Relaxed crystal structures

YTiO3Cl (C2/m), relaxed in r2SCAN:
{"group": "C2/m", "cell": {"a": 9.762, "b": 3.883, "c": 9.851, "beta": 106.62}, "sites": [["Y", "4i", 0.7225, 0, 0.2049], ["Ti", "4i", 0.119, 0, 0.4305], ["O", "4i", 0.9226, 0, 0.3762], ["O", "4i", 0.1508, 0, 0.2525], ["O", "4i", 0.6683, 0, 0.4359], ["Cl", "4i", 0.3871, 0, 0.0955]]}

YTiO3Br (C2/m), relaxed in r2SCAN:
{"group": "C2/m", "cell": {"a": 9.83, "b": 3.91, "c": 10.248, "beta": 106.34}, "sites": [["Y", "4i", 0.7235, 0, 0.2182], ["Ti", "4i", 0.1197, 0, 0.4342], ["O", "4i", 0.924, 0, 0.3809], ["O", "4i", 0.1554, 0, 0.2652], ["O", "4i", 0.669, 0, 0.4387], ["Br", "4i", 0.391, 0, 0.1]]}

YTiO3Cl (C2/m), relaxed in PBEsol:
{"group": "C2/m", "cell": {"a": 9.73, "b": 3.867, "c": 9.736, "beta": 106.55}, "sites": [["Y", "4i", 0.7223, 0, 0.2037], ["Ti", "4i", 0.119, 0, 0.43], ["O", "4i", 0.9223, 0, 0.3752], ["O", "4i", 0.1493, 0, 0.2497], ["O", "4i", 0.6684, 0, 0.4351], ["Cl", "4i", 0.3867, 0, 0.0955]]}

YTi2O5F (Cm), relaxed in r2SCAN:
{"group": "Cm", "cell": {"a": 9.897, "b": 3.736, "c": 6.921, "beta": 119.07}, "sites": [["Y", "2a", 0, 0, 0], ["Ti", "2a", 0.8019, 0, 0.379], ["Ti", "2a", 0.1403, 0, 0.5752], ["O", "2a", 0.9591, 0, 0.2964], ["O", "2a", 0.007, 0, 0.6831], ["O", "2a", 0.6375, 0, 0.0971], ["F", "2a", 0.3334, 0, 0.888], ["O", "2a", 0.2623, 0, 0.3963], ["O", "2a", 0.6997, 0, 0.5865]]}

YTi2O5F (P21/m), relaxed in r2SCAN:
{"group": "P2_1/m", "cell": {"a": 9.868, "b": 3.74, "c": 6.891, "beta": 118.44}, "sites": [["Y", "2e", 0.7215, 0.25, 0.975], ["Ti", "2e", 0.5745, 0.25, 0.3896], ["Ti", "2e", 0.9128, 0.25, 0.588], ["O", "2e", 0.7322, 0.25, 0.3103], ["O", "2e", 0.7781, 0.25, 0.6973], ["O", "2e", 0.4146, 0.25, 0.1071], ["F", "2e", 0.1102, 0.25, 0.8948], ["O", "2e", 0.034, 0.25, 0.4029], ["O", "2e", 0.4712, 0.25, 0.5946]]}

YTi2O5F (Pmc21), relaxed in r2SCAN:
{"group": "Pmc2_1", "cell": {"a": 7.675, "b": 5.265, "c": 5.43}, "sites": [["Y", "2a", 0, 0.7312, 0.05], ["Ti", "4c", 0.2541, 0.7685, 0.5188], ["O", "2a", 0, 0.8417, 0.4657], ["F", "2b", 0.5, 0.6689, 0.5064], ["O", "4c", 0.1871, 0.4566, 0.2686], ["O", "4c", 0.2705, 0.0555, 0.689]]}

YTiO3Cl (C2/m), relaxed in r2SCAN:
{"group": "C2/m", "cell": {"a": 9.62, "b": 3.849, "c": 10.067, "beta": 103.24}, "sites": [["Y", "4i", 0.1207, 0, 0.212], ["Ti", "4i", 0.8439, 0, 0.4325], ["O", "4i", 0.0141, 0, 0.3801], ["O", "4i", 0.7171, 0, 0.2618], ["O", "4i", 0.299, 0, 0.4376], ["Cl", "4i", 0.3928, 0, 0.0996]]}

YTiO3Cl (P4/nmm), relaxed in r2SCAN:
{"group": "P4/nmm", "origin": 2, "cell": {"a": 3.837, "c": 11.397}, "sites": [["Y", "2c", 0.25, 0.25, 0.2062], ["Cl", "2c", 0.25, 0.25, 0.9163], ["Ti", "2c", 0.25, 0.25, 0.626], ["O", "2c", 0.25, 0.25, 0.4832], ["O", "4f", 0.75, 0.25, 0.3031]]}
